Relaxed structures from a DFT study of the (212) twin boundary in MnP-type NiSi

They can include metastable forms and reference structures, such as a clean host or a free molecule. Learned potentials proposed many of the starting structures, and made any amorphous part.

One form of the boundary (62 Ni and 62 Si atoms), relaxed in r2SCAN:
124
Lattice="7.5588 0 0 -3.4559 7.6763 0 0 0 25.8757" pbc="T T T"
Ni 6.659 0.134 0.368
Si 1.34 0.019 0.618
Ni 4.46 3.773 0.745
Si 2.932 5.615 0.985
Ni 2.955 1.572 1.185
Si 1.012 7.446 1.154
Si -1.522 5.312 1.548
Ni 0.731 5.234 1.749
Ni -0.895 3.055 1.932
Si 1.389 2.978 2.122
Ni 4.443 6.638 2.517
Si 6.363 0.806 2.555
Si 4.476 2.607 2.63
Ni 2.947 4.498 2.936
Si 1.915 0.544 3.053
Ni 4.179 0.458 3.407
Ni -0.879 6.059 3.803
Ni 0.328 1.956 3.861
Si 1.44 5.944 3.988
Si -1.151 3.826 4.107
Si 4.452 5.472 4.601
Ni 3.007 7.502 4.59
Ni 4.182 3.106 4.716
Si 1.884 3.383 4.694
Si 0.657 0.997 5.837
Si 4.824 1.104 5.768
Si -0.831 7.144 5.795
Ni -1.067 2.61 5.904
Ni 0.467 4.986 5.867
Ni 2.776 1.765 6.436
Ni 4.372 3.922 6.882
Ni 6.509 0.255 7.15
Si 2.081 3.887 7.075
Si 4.59 6.179 7.076
Si -1.003 4.122 7.551
Si 1.524 6.317 7.637
Ni 0.551 2.304 7.785
Ni -0.711 6.366 7.97
Ni 4.36 0.841 8.384
Si 2.168 0.984 8.632
Ni 3.101 5.011 8.769
Si 4.612 3.103 8.948
Si 6.503 1.313 9.153
Ni -2.943 7.182 9.198
Si 1.561 3.437 9.57
Ni -0.698 3.524 9.739
Ni 0.891 5.689 9.977
Si -1.385 5.773 10.172
Ni 3.136 2.049 10.504
Si 4.633 0.213 10.589
Si 3.103 6.102 10.718
Ni 4.6 4.229 10.911
Si 1.529 0.513 11.104
Ni 6.836 0.62 11.335
Ni 0.889 2.734 11.749
Si 6.17 2.835 11.882
Ni -0.344 6.821 12.054
Si 1.174 4.979 12.159
Si 3.11 3.168 12.48
Ni 4.603 1.313 12.595
Si -1.929 5.304 12.708
Ni 3.378 5.425 12.894
Ni -2.556 7.543 13.306
Si 2.763 7.657 13.556
Ni -0.357 3.904 13.683
Si 1.17 2.062 13.923
Si 3.091 0.23 14.092
Ni 1.148 6.105 14.122
Si 5.625 2.364 14.486
Ni 3.372 2.443 14.686
Ni 4.998 4.621 14.87
Si 2.714 4.698 15.06
Ni -0.34 1.038 15.455
Si -2.26 6.87 15.493
Si -0.373 5.07 15.568
Ni 1.155 3.178 15.874
Si 2.188 7.132 15.991
Ni -0.076 7.218 16.345
Ni 4.982 1.617 16.741
Ni 3.774 5.72 16.798
Si 2.663 1.732 16.926
Si 5.253 3.851 17.045
Ni 1.096 0.175 17.528
Si -0.349 2.204 17.539
Si 2.219 4.294 17.632
Ni -0.079 4.57 17.654
Si 4.934 0.533 18.733
Si -0.721 6.572 18.706
Ni 3.635 2.691 18.804
Ni 5.17 5.067 18.842
Si 3.446 6.68 18.775
Ni 1.327 5.911 19.374
Ni -0.269 3.755 19.82
Si -0.487 1.498 20.014
Si 2.022 3.79 20.012
Ni -2.406 7.422 20.087
Si 5.105 3.554 20.489
Si 2.579 1.359 20.575
Ni 3.552 5.372 20.722
Ni 4.814 1.31 20.908
Ni -0.257 6.835 21.322
Si 1.935 6.692 21.57
Ni 1.002 2.665 21.707
Si -0.509 4.573 21.886
Ni 7.046 0.495 22.136
Si -2.401 6.364 22.091
Si 2.542 4.239 22.507
Ni 4.801 4.152 22.677
Ni 3.212 1.988 22.914
Si 5.488 1.904 23.11
Ni 0.967 5.627 23.441
Si -0.53 7.463 23.527
Si 1 1.575 23.656
Ni -0.497 3.448 23.849
Si 2.574 7.163 24.041
Ni -2.733 7.056 24.273
Ni 3.213 4.942 24.687
Si -2.067 4.841 24.82
Ni 4.447 0.855 24.992
Si 2.929 2.698 25.097
Si 0.993 4.509 25.417
Ni -0.5 6.364 25.533
Si 6.032 2.372 25.646
Ni 0.725 2.251 25.832

One form of the boundary (126 Ni and 126 Si atoms), relaxed in r2SCAN:
252
Lattice="11.0147 -7.6763 0 4.1029 7.6763 0 0 0 26.1294" pbc="T T T"
Ni 6.743 0.311 0.343
Ni 14.3 0.337 0.343
Si 9.008 0.248 0.549
Si 1.428 0.223 0.582
Ni 7.987 -3.69 0.785
Ni 4.522 3.957 0.756
Si 6.446 -1.881 1.05
Si 14.025 -1.867 0.99
Si 4.531 -0.057 1.104
Si 12.102 -0.052 1.08
Ni 3.035 1.777 1.191
Ni 10.599 1.809 1.167
Si 9.57 -2.156 1.514
Si 6.094 5.503 1.524
Ni 11.825 -2.253 1.748
Ni 4.249 -2.253 1.778
Ni 10.201 -4.434 1.936
Ni 6.748 3.261 1.956
Si 12.475 -4.511 2.146
Si 9.031 3.184 2.162
Ni 7.967 -0.76 2.428
Si 9.86 -6.667 2.53
Si 6.385 1.032 2.495
Ni 4.499 6.867 2.481
Si 7.992 -4.905 2.658
Si 4.524 2.827 2.684
Si 2.017 0.719 3.019
Si 9.613 0.746 2.983
Ni 2.994 4.701 2.961
Ni 6.428 -2.971 3.083
Ni 4.251 0.612 3.314
Ni 11.833 0.572 3.276
Ni 10.277 -1.418 3.722
Ni 2.645 -1.471 3.789
Ni 11.414 -5.609 3.881
Ni 7.963 2.046 3.854
Si 10.168 -3.648 4.092
Si 12.492 -1.552 4.052
Si 4.869 -1.523 4.058
Si 6.477 3.95 4.147
Si 4.593 5.79 4.506
Si 8.151 -1.483 4.558
Ni 6.431 0.09 4.572
Ni 13.987 0.09 4.615
Si 1.988 3.446 4.726
Si 7.878 -4.011 4.798
Ni 4.255 3.399 4.779
Si 9.419 3.43 4.801
Ni 6.387 -2.257 5.722
Ni 9.884 -5.027 5.862
Ni 11.424 -2.744 5.943
Ni 13.844 -2.211 5.87
Si 2.504 -0.655 5.922
Si 10.096 -0.666 5.901
Si 0.574 0.986 5.867
Si 8.147 0.97 5.86
Si 4.785 1.256 5.877
Ni 6.535 2.629 5.904
Si 12.329 1.119 5.978
Ni 7.996 4.956 5.952
Ni 2.686 1.631 6.476
Ni 10.213 1.558 6.559
Ni 7.689 -4.134 7.016
Ni 4.301 3.621 7.087
Ni 6.464 0.082 7.176
Ni 14.037 0.09 7.22
Si 1.998 3.693 7.215
Si 9.489 3.668 7.237
Si 4.616 5.909 7.288
Si 8.017 -1.819 7.351
Si 9.927 -3.701 7.643
Si 6.511 3.976 7.67
Si 4.951 -1.516 7.769
Si 12.49 -1.5 7.794
Ni 11.47 -5.529 7.858
Ni 8.006 2.093 7.901
Ni 2.701 -1.456 8.071
Ni 10.231 -1.461 8.061
Ni 4.282 0.673 8.42
Ni 11.847 0.677 8.471
Si 2.087 0.823 8.729
Si 9.64 0.793 8.778
Ni 6.471 -2.919 8.931
Ni 3.025 4.805 8.929
Si 8.009 -4.782 9.138
Si 4.552 2.888 9.134
Si 9.898 -6.565 9.243
Si 6.411 1.086 9.226
Ni 7.986 -0.711 9.331
Ni 4.553 6.984 9.318
Si 12.489 -4.436 9.692
Si 9.022 3.205 9.723
Ni 10.233 -4.347 9.847
Ni 6.777 3.3 9.874
Ni 4.271 -2.199 10.095
Ni 11.835 -2.174 10.091
Si 9.566 -2.105 10.295
Si 6.108 5.567 10.279
Ni 3.05 1.864 10.627
Ni 10.62 1.852 10.644
Si 4.537 0.026 10.655
Si 12.122 0.032 10.696
Si 6.473 -1.778 10.851
Si 14.05 -1.763 10.855
Ni 7.987 -3.641 11.07
Ni 4.541 4.035 11.064
Si 1.459 0.318 11.214
Si 9.009 0.309 11.222
Ni 6.747 0.421 11.417
Ni 14.325 0.434 11.429
Ni 11.829 -5.135 11.868
Ni 8.371 2.513 11.911
Si 9.572 -5.026 12.017
Si 6.107 2.638 12.026
Ni 3.048 -1.055 12.153
Ni 10.607 -1.051 12.171
Si 4.544 -2.917 12.274
Si 12.118 -2.89 12.284
Si 3.023 2.974 12.608
Si 10.586 2.962 12.628
Ni 4.523 1.128 12.676
Ni 12.094 1.137 12.7
Si 5.572 5.112 12.849
Si 9.014 -2.556 12.861
Ni 6.753 -2.466 13.021
Ni 3.309 5.222 13.025
Ni 0.818 -0.337 13.408
Ni 8.375 -0.311 13.408
Si 6.11 -0.248 13.614
Si 13.69 -0.223 13.647
Ni 10.595 -3.957 13.82
Ni 7.131 3.69 13.85
Si 3.015 0.052 14.145
Si 1.093 1.867 14.055
Si 8.672 1.881 14.114
Ni 4.519 -1.809 14.232
Si 10.586 0.057 14.169
Ni 12.083 -1.777 14.256
Si 9.024 -5.503 14.589
Si 5.548 2.156 14.579
Ni 3.292 2.253 14.813
Ni 10.869 2.253 14.843
Ni 8.37 -3.261 15.021
Ni 4.916 4.434 15
Si 6.087 -3.184 15.227
Si 2.643 4.511 15.211
Ni 10.618 -6.867 15.546
Ni 7.151 0.76 15.493
Si 8.733 -1.032 15.559
Si 5.258 6.667 15.595
Si 10.594 -2.827 15.749
Si 7.126 4.905 15.722
Ni 12.124 -4.701 16.026
Si 5.504 -0.746 16.048
Si 13.101 -0.719 16.084
Ni 8.689 2.971 16.147
Ni 3.284 -0.572 16.341
Ni 10.866 -0.612 16.378
Ni 4.84 1.418 16.786
Ni 7.155 -2.046 16.918
Ni 12.472 1.471 16.854
Ni 3.704 5.609 16.946
Si 10.248 1.523 17.123
Si 2.626 1.552 17.116
Si 8.641 -3.95 17.212
Si 4.949 3.648 17.157
Si 10.525 -5.79 17.571
Ni 8.686 -0.09 17.637
Si 6.967 1.483 17.623
Ni 1.13 -0.09 17.68
Ni 10.862 -3.399 17.844
Si 13.13 -3.446 17.791
Si 5.698 -3.43 17.865
Si 7.24 4.011 17.863
Ni 8.73 2.257 18.787
Si 10.333 -1.256 18.942
Si 6.971 -0.97 18.925
Si 14.543 -0.986 18.932
Ni 1.273 2.211 18.934
Ni 5.234 5.027 18.927
Ni 7.122 -4.956 19.017
Ni 8.583 -2.629 18.968
Si 2.789 -1.119 19.043
Si 5.021 0.666 18.966
Si 12.614 0.655 18.987
Ni 3.694 2.744 19.007
Ni 12.432 -1.631 19.541
Ni 4.905 -1.558 19.624
Ni 7.429 4.134 20.081
Ni 10.816 -3.621 20.152
Ni 8.654 -0.082 20.24
Si 5.629 -3.668 20.302
Si 13.12 -3.693 20.28
Ni 1.08 -0.09 20.285
Si 10.502 -5.909 20.353
Si 7.1 1.819 20.415
Si 8.607 -3.976 20.734
Si 5.19 3.701 20.707
Si 10.167 1.516 20.834
Si 2.627 1.5 20.859
Ni 3.647 5.529 20.922
Ni 7.111 -2.093 20.966
Ni 4.887 1.461 21.126
Ni 12.416 1.456 21.136
Ni 3.271 -0.677 21.536
Ni 10.835 -0.673 21.485
Si 5.478 -0.793 21.842
Si 13.031 -0.823 21.793
Ni 12.093 -4.805 21.993
Ni 8.647 2.919 21.996
Si 10.566 -2.888 22.198
Si 7.109 4.782 22.203
Si 8.706 -1.086 22.29
Si 5.22 6.565 22.307
Ni 10.565 -6.984 22.383
Ni 7.132 0.711 22.395
Si 6.095 -3.205 22.788
Si 2.628 4.436 22.756
Ni 8.34 -3.3 22.939
Ni 4.885 4.347 22.911
Ni 3.282 2.174 23.156
Ni 10.847 2.199 23.16
Si 9.009 -5.567 23.343
Si 5.552 2.105 23.36
Ni 4.498 -1.852 23.708
Ni 12.068 -1.864 23.691
Si 10.58 -0.026 23.719
Si 2.996 -0.032 23.761
Si 1.068 1.763 23.92
Si 8.645 1.778 23.915
Ni 10.577 -4.035 24.129
Ni 7.13 3.641 24.135
Si 6.109 -0.309 24.287
Si 13.659 -0.318 24.279
Ni 0.793 -0.434 24.494
Ni 8.371 -0.421 24.482
Ni 3.288 5.135 24.932
Ni 6.747 -2.513 24.976
Si 9.011 -2.638 25.091
Si 5.546 5.026 25.082
Ni 4.511 1.051 25.235
Ni 12.07 1.055 25.218
Si 3 2.89 25.349
Si 10.574 2.917 25.339
Si 4.531 -2.962 25.693
Si 12.095 -2.974 25.673
Ni 10.594 -1.128 25.741
Ni 3.024 -1.137 25.765
Si 9.546 -5.112 25.913
Si 6.103 2.556 25.925
Ni 11.809 -5.222 26.09
Ni 8.365 2.466 26.086

One form of the boundary (64 Ni and 64 Si atoms), relaxed in r2SCAN:
128
Lattice="7.5588 0 0 -3.4559 7.6763 0 0 0 26.5144" pbc="T T T"
Ni 5.002 1.436 0.054
Si -0.307 1.321 0.219
Ni 2.773 5.05 0.394
Si 1.262 6.874 0.477
Si 2.796 1.009 0.817
Ni 1.275 2.829 0.914
Si 4.356 6.564 1.09
Ni -0.942 6.441 1.228
Ni 5.005 4.355 1.676
Si -0.308 4.214 1.83
Ni 6.234 0.268 2.047
Si 4.712 2.142 2.218
Si 2.803 3.93 2.358
Ni 1.291 5.775 2.459
Si 0.252 1.786 2.815
Ni 2.517 1.74 3.005
Ni -2.531 7.217 3.279
Si -0.282 7.15 3.4
Ni -1.359 3.159 3.762
Si 4.682 5.009 3.912
Si 2.804 6.815 4.01
Ni 4.701 1.036 4.147
Si 0.274 4.62 4.205
Ni 2.496 4.538 4.531
Ni 0.932 2.427 5.04
Ni -1.205 6.032 5.282
Si 3.168 2.455 5.381
Si 0.612 0.174 5.5
Si 3.633 0.075 5.898
Si 6.255 2.26 5.908
Ni 4.655 4.056 6.019
Si 1.27 5.643 6.137
Ni 2.482 7.646 6.06
Ni -2.771 6.458 7.247
Ni 2.108 1.02 7.326
Si 0.642 2.906 7.288
Si -1.148 4.803 7.281
Ni 4.507 1.661 7.354
Si 3.167 5.036 7.764
Ni 0.952 4.999 8.192
Ni 2.523 7.25 8.459
Si 0.258 7.371 8.586
Ni 4.803 3.791 8.724
Si 6.309 1.885 8.753
Si 0.656 0.033 9.071
Si 3.208 2.208 9.245
Ni -1.261 5.859 9.307
Ni 0.947 2.294 9.478
Ni 2.574 4.362 10.013
Si 0.308 4.492 10.325
Ni 4.749 0.796 10.363
Si 2.826 6.61 10.579
Si 4.747 4.804 10.736
Ni -1.285 2.949 10.815
Si -0.25 6.948 11.13
Ni -2.508 7.038 11.282
Ni 2.558 1.541 11.531
Si 0.301 1.591 11.749
Ni 1.34 5.561 12.096
Si 2.851 3.73 12.197
Si 4.762 1.92 12.307
Ni 6.278 0.059 12.53
Si -0.261 3.996 12.727
Ni 5.056 4.123 12.92
Ni -0.899 6.241 13.312
Si 4.41 6.356 13.476
Si 2.841 0.802 13.734
Ni 1.33 2.626 13.651
Si 1.306 6.668 14.074
Ni 2.828 4.848 14.172
Si -0.254 1.112 14.347
Ni 5.045 1.235 14.486
Ni -0.902 3.322 14.933
Si 4.411 3.462 15.088
Ni -2.131 7.409 15.304
Si -0.609 5.534 15.475
Si 1.299 3.746 15.615
Ni 2.812 1.902 15.716
Si 3.85 5.891 16.073
Ni 1.586 5.936 16.263
Ni 6.634 0.459 16.536
Si 4.385 0.526 16.657
Ni 5.462 4.517 17.019
Si -0.579 2.667 17.169
Si 1.299 0.861 17.267
Ni -0.598 6.641 17.404
Si 3.829 3.056 17.462
Ni 1.607 3.138 17.788
Ni 3.171 5.249 18.297
Ni 5.308 1.644 18.539
Si 0.934 5.221 18.638
Si 3.491 7.503 18.757
Si -2.153 5.416 19.165
Si 0.47 7.601 19.155
Ni 1.62 0.03 19.317
Ni -0.552 3.621 19.276
Si 2.833 2.034 19.395
Ni 6.874 1.218 20.504
Si 5.251 2.873 20.538
Si 3.461 4.771 20.545
Ni -0.404 6.015 20.611
Ni 1.995 6.656 20.583
Si 0.936 2.64 21.021
Ni 3.151 2.678 21.449
Ni 1.58 0.426 21.717
Si 3.845 0.305 21.843
Ni -0.7 3.885 21.981
Si -2.206 5.791 22.01
Si 3.447 7.644 22.328
Si 0.895 5.468 22.502
Ni 5.364 1.817 22.564
Ni 3.156 5.382 22.735
Ni 1.529 3.315 23.27
Si 3.795 3.184 23.582
Ni -0.646 6.88 23.62
Si 1.277 1.066 23.836
Si -0.644 2.872 23.993
Ni 5.388 4.728 24.072
Si 4.353 0.728 24.387
Ni 6.611 0.638 24.54
Ni 1.545 6.135 24.788
Si 3.802 6.085 25.006
Ni 2.763 2.115 25.353
Si 1.252 3.947 25.455
Si -0.659 5.756 25.564
Ni -2.175 7.617 25.787
Si 4.364 3.68 25.985
Ni -0.954 3.554 26.178

One form of the boundary (64 Ni and 64 Si atoms), relaxed in r2SCAN:
128
Lattice="7.5588 0 0 -3.4559 7.6763 0 0 0 26.3076" pbc="T T T"
Ni 2.101 0.85 0.197
Si 4.347 0.735 0.356
Ni -0.116 4.479 0.567
Si -1.637 6.312 0.739
Si -0.106 0.442 0.942
Ni 5.952 2.271 1.029
Si 1.448 6.002 1.3
Ni 3.715 5.89 1.474
Ni 2.096 3.795 1.875
Si 4.384 3.67 1.955
Ni -0.138 7.383 2.263
Si 1.776 1.527 2.368
Si -0.115 3.362 2.509
Ni -1.663 5.235 2.722
Si 4.936 1.213 2.867
Ni -0.395 1.134 3.13
Ni 2.083 6.654 3.518
Ni 3.312 2.558 3.701
Si 4.321 6.595 3.72
Si 1.818 4.395 4.202
Si -0.075 6.358 4.326
Ni 1.792 0.46 4.414
Si 4.74 4.106 4.45
Ni -0.42 4.041 4.611
Ni 5.52 2.016 5.011
Si 0.273 1.966 5.257
Ni -1.877 5.779 5.585
Ni 3.176 5.621 5.7
Si 1.804 7.531 5.675
Si 3.124 1.891 5.83
Ni 1.466 3.592 6.458
Si -2.994 7.511 6.475
Si -1.266 3.673 6.686
Ni -0.262 7.431 6.703
Si 1.396 5.73 7.331
Ni 4.904 1.783 7.461
Si 3.531 3.693 7.486
Ni -0.149 1.941 7.576
Si -1.455 5.804 7.904
Ni 3.792 5.854 8.15
Ni 1.308 0.202 8.55
Si 6.468 0.268 8.711
Ni 0.064 4.298 8.747
Si 1.653 2.52 8.835
Si 3.546 0.557 8.959
Si 6.049 2.757 9.441
Ni 1.584 6.396 9.46
Ni 3.811 2.816 9.643
Ni -2.123 4.972 10.031
Si 3.208 5.051 10.294
Ni 0.065 1.396 10.439
Si -1.843 7.2 10.652
Si 0.048 5.365 10.793
Ni 1.59 3.545 10.898
Si 2.656 7.508 11.206
Ni 0.368 7.633 11.286
Ni 5.442 2.052 11.687
Si 3.176 2.164 11.861
Ni 4.224 6.109 12.132
Si -1.834 4.28 12.219
Si 0.091 2.474 12.422
Ni 1.612 0.641 12.594
Si 2.619 4.573 12.805
Ni 0.373 4.688 12.964
Ni 2.002 6.826 13.351
Si -0.244 6.941 13.51
Ni 4.219 3.197 13.721
Si 5.739 1.364 13.893
Si 4.209 7.234 14.095
Ni -1.849 5.405 14.183
Si 2.655 1.674 14.454
Ni 0.388 1.786 14.628
Ni 2.007 3.882 15.029
Si -0.281 4.007 15.108
Ni 4.241 0.293 15.417
Si 2.327 6.15 15.522
Si 4.218 4.314 15.662
Ni 5.766 2.442 15.875
Si -0.833 6.464 16.021
Ni 4.497 6.542 16.284
Ni 2.02 1.023 16.672
Si -0.218 1.081 16.874
Ni 0.791 5.118 16.854
Si 2.285 3.282 17.355
Si 4.178 1.318 17.48
Si -0.637 3.57 17.604
Ni 2.311 7.216 17.568
Ni 4.523 3.636 17.765
Ni -1.417 5.66 18.165
Si 3.83 5.711 18.411
Ni 5.98 1.897 18.739
Si 2.299 0.146 18.829
Ni 0.927 2.055 18.854
Si 0.979 5.785 18.983
Si 7.097 0.165 19.628
Ni 2.637 4.084 19.611
Si 5.369 4.004 19.84
Ni 4.365 0.246 19.857
Si 2.707 1.947 20.485
Si 0.571 3.984 20.64
Ni -0.801 5.893 20.614
Ni 4.252 5.736 20.729
Si 5.558 1.873 21.058
Ni 0.311 1.822 21.304
Ni 2.795 7.474 21.704
Ni 4.039 3.378 21.901
Si -2.365 7.409 21.865
Si 2.45 5.157 21.989
Si 0.557 7.12 22.113
Ni 2.519 1.28 22.614
Si -1.946 4.92 22.595
Ni 0.292 4.861 22.796
Ni 6.225 2.704 23.185
Si 0.895 2.626 23.448
Ni 4.038 6.28 23.593
Si 5.946 0.476 23.806
Si 4.055 2.311 23.946
Ni 2.513 4.131 24.052
Ni 3.735 0.043 24.44
Si 1.447 0.169 24.36
Ni -1.34 5.625 24.841
Si 0.927 5.512 25.015
Ni -0.121 1.567 25.286
Si 5.937 3.396 25.373
Si 4.011 5.203 25.576
Ni 2.491 7.036 25.748
Si 1.484 3.103 25.958
Ni 3.729 2.988 26.118

One form of the boundary (64 Ni and 64 Si atoms), relaxed in r2SCAN:
128
Lattice="7.5588 0 0 -3.4559 7.6763 0 0 0 26.2271" pbc="T T T"
Si 1.946 7.413 0.122
Ni 0.904 3.456 0.313
Si -0.582 5.323 0.492
Si -2.512 7.134 0.631
Ni 6.975 1.28 0.796
Si 2.474 4.997 1.029
Ni 4.74 4.927 1.24
Ni 3.142 2.749 1.549
Si 5.409 2.68 1.76
Ni 0.907 6.396 1.993
Si 2.836 0.542 2.158
Si 0.906 2.353 2.297
Ni -0.581 4.221 2.476
Si 5.937 0.263 2.667
Ni 0.627 0.1 2.822
Ni 3.12 5.7 3.211
Si -2.181 5.585 3.45
Ni 4.371 1.639 3.598
Si 2.835 3.49 3.677
Si 0.927 5.33 3.997
Ni -0.611 7.124 4.164
Si 5.942 3.197 4.328
Ni 0.647 3.102 4.484
Ni 6.572 0.985 4.849
Si 1.252 0.882 4.882
Ni 4.304 4.521 5.28
Si 2.848 6.455 5.401
Ni 2.853 2.37 5.581
Si 4.434 0.64 5.669
Si -1.609 5.817 5.998
Ni 0.665 6.033 6.207
Si 1.563 3.988 6.548
Ni -0.939 3.772 6.644
Ni 2.413 0.12 6.821
Ni 0.661 1.865 6.862
Si 4.101 3.364 7.237
Si 6.011 1.575 7.275
Ni 2.951 5.585 7.482
Si -3.057 7.29 7.673
Si 0.722 7.29 8.229
Ni -0.829 5.585 8.42
Si 2.232 1.575 8.627
Si 0.322 3.364 8.665
Ni 4.441 1.865 9.04
Ni 6.192 0.12 9.081
Ni 2.841 3.772 9.259
Si 5.343 3.988 9.355
Ni 4.445 6.033 9.696
Si 2.171 5.817 9.904
Si 0.655 0.64 10.233
Ni -0.926 2.37 10.321
Si -0.931 6.455 10.501
Ni 0.524 4.521 10.622
Si 5.031 0.882 11.02
Ni 2.793 0.985 11.054
Ni 4.427 3.102 11.418
Si 2.163 3.197 11.574
Ni 3.168 7.124 11.738
Si 4.706 5.33 11.906
Si -0.944 3.49 12.226
Ni 0.591 1.639 12.304
Si 1.599 5.585 12.452
Ni -0.66 5.7 12.692
Ni 4.406 0.1 13.08
Si 2.157 0.263 13.236
Ni 3.198 4.221 13.427
Si 4.685 2.353 13.605
Si 6.615 0.542 13.744
Ni -2.872 6.396 13.909
Si 1.629 2.68 14.143
Ni -0.637 2.749 14.354
Ni 0.961 4.927 14.662
Si -1.306 4.997 14.873
Ni 3.196 1.28 15.107
Si 1.267 7.134 15.272
Si 3.197 5.323 15.411
Ni 4.684 3.456 15.589
Si -1.834 7.413 15.78
Ni 3.476 7.576 15.936
Ni 0.983 1.977 16.324
Si 6.284 2.091 16.564
Ni -0.268 6.037 16.712
Si 1.268 4.187 16.79
Si 3.176 2.346 17.11
Ni 4.714 0.552 17.278
Si -1.839 4.48 17.442
Ni 3.456 4.575 17.598
Ni -2.469 6.691 17.962
Si 2.851 6.794 17.996
Ni -0.201 3.155 18.394
Si 1.254 1.221 18.515
Ni 1.25 5.306 18.695
Si -0.331 7.036 18.783
Si 5.712 1.859 19.112
Ni 3.438 1.643 19.32
Si 2.54 3.688 19.661
Ni 5.042 3.904 19.757
Ni 1.69 7.556 19.935
Ni 3.442 5.811 19.976
Si 0.001 4.313 20.351
Si -1.908 6.101 20.388
Ni 1.152 2.091 20.596
Si 7.16 0.386 20.787
Si 3.381 0.386 21.343
Ni 4.931 2.091 21.534
Si 1.871 6.101 21.741
Si 3.781 4.313 21.779
Ni -0.338 5.811 22.154
Ni -2.089 7.556 22.195
Ni 1.262 3.904 22.372
Si -1.24 3.688 22.468
Ni -0.342 1.643 22.809
Si 1.932 1.859 23.018
Si 3.448 7.036 23.347
Ni 5.029 5.306 23.435
Si 5.034 1.221 23.615
Ni 3.579 3.155 23.736
Si -0.928 6.794 24.134
Ni 1.31 6.691 24.167
Ni -0.324 4.575 24.532
Si 1.94 4.48 24.688
Ni 0.935 0.552 24.852
Si -0.603 2.346 25.019
Si 5.047 4.187 25.339
Ni 3.512 6.037 25.418
Si 2.504 2.091 25.566
Ni 4.763 1.977 25.805
Ni -0.303 7.576 26.194

The cleaved cell (62 Ni and 62 Si atoms), relaxed in r2SCAN:
124
Lattice="7.5588 0 0 -3.4559 7.6763 0 0 0 38.8757" pbc="T T F"
Ni 0.534 5.572 7.036
Si 4.484 0.23 7.056
Si 1.036 0.498 7.252
Ni 2.857 1.757 7.555
Ni 4.15 3.945 7.735
Si 1.94 3.95 7.694
Ni 5.594 2.183 7.83
Si -1.023 4.267 8.05
Ni 6.576 0.077 8.218
Si 4.613 6.015 8.189
Ni 0.464 2.34 8.591
Si 1.467 6.315 8.868
Ni -0.84 6.556 8.945
Ni 4.296 0.826 9.459
Si 2.072 1.058 9.609
Ni 3.046 5.006 9.741
Si 4.548 3.112 9.766
Si 6.499 1.338 10.071
Ni -2.963 7.174 10.237
Si 1.475 3.467 10.366
Ni -0.786 3.598 10.5
Ni 0.856 5.678 10.99
Si -1.389 5.782 11.11
Ni 3.089 2.099 11.392
Si 4.626 0.219 11.584
Si 3.078 6.101 11.702
Ni 4.592 4.233 11.786
Si 1.534 0.527 12.086
Ni 6.838 0.636 12.281
Ni 0.888 2.758 12.63
Si 6.178 2.86 12.727
Ni -0.354 6.822 13.025
Si 1.173 4.98 13.146
Si 3.104 3.183 13.388
Ni 4.6 1.349 13.529
Si -1.942 5.283 13.63
Ni 3.378 5.416 13.859
Ni -2.564 7.526 14.261
Si 2.751 7.658 14.483
Ni -0.37 3.899 14.602
Si 1.161 2.066 14.821
Si 3.091 0.235 15.033
Ni 1.139 6.103 15.1
Si 5.627 2.365 15.41
Ni 3.368 2.441 15.599
Ni 4.995 4.609 15.808
Si 2.713 4.687 16.011
Ni -0.334 1.035 16.376
Si -2.26 6.855 16.433
Si -0.383 5.046 16.507
Ni 1.155 3.162 16.793
Si 2.204 7.127 16.934
Ni -0.072 7.206 17.27
Ni 4.988 1.602 17.67
Ni 3.783 5.702 17.739
Si 2.667 1.72 17.84
Si 5.257 3.831 17.979
Ni 1.108 0.161 18.462
Si -0.341 2.18 18.47
Si 2.221 4.268 18.565
Ni -0.077 4.539 18.589
Si -0.712 6.551 19.637
Si 4.934 0.505 19.657
Ni 3.638 2.666 19.732
Si 3.452 6.663 19.708
Ni 5.18 5.045 19.776
Ni 1.333 5.879 20.298
Ni -0.263 3.721 20.749
Si 2.023 3.759 20.945
Si -0.484 1.471 20.953
Ni -2.4 7.399 21.021
Si 5.108 3.523 21.415
Si 2.581 1.335 21.52
Ni 3.556 5.347 21.647
Ni 4.816 1.283 21.836
Ni -0.253 6.807 22.248
Si 1.944 6.676 22.495
Ni 1.003 2.639 22.647
Si -0.515 4.548 22.809
Si -2.402 6.341 23.022
Ni 7.048 0.478 23.077
Si 2.54 4.218 23.425
Ni 4.801 4.129 23.592
Ni 3.21 1.977 23.862
Si 5.483 1.884 24.042
Ni 0.958 5.615 24.343
Si -0.532 7.455 24.444
Si 0.996 1.568 24.618
Ni -0.502 3.428 24.775
Si 2.576 7.142 24.99
Ni -2.731 7.043 25.201
Ni 3.213 4.912 25.579
Si -2.08 4.817 25.742
Ni 4.438 0.844 25.931
Si 2.921 2.673 26.069
Si 0.998 4.496 26.302
Ni -0.512 6.355 26.43
Si 6.022 2.374 26.586
Ni 0.729 2.261 26.81
Ni 6.668 0.157 27.177
Si 1.36 0.026 27.431
Ni 4.435 3.759 27.553
Si 2.895 5.611 27.742
Si 0.989 7.418 27.944
Ni 2.914 1.57 28.066
Si -1.538 5.282 28.294
Ni 0.713 5.185 28.469
Ni -0.93 3.052 28.742
Si 1.344 2.958 29.056
Ni 4.426 6.634 29.203
Si 6.363 0.812 29.35
Si 4.417 2.643 29.51
Ni 2.896 4.542 29.722
Ni 4.139 0.419 30.11
Si 1.856 0.553 30.054
Ni -0.97 6.012 30.413
Ni 0.208 1.987 30.821
Si 1.216 5.815 30.86
Si -1.176 3.813 30.977
Ni 2.937 7.238 31.18
Si 4.459 5.538 31.307
Ni 4.155 3.273 31.58
Si 1.846 3.461 31.565
Si 5.597 1.543 31.84
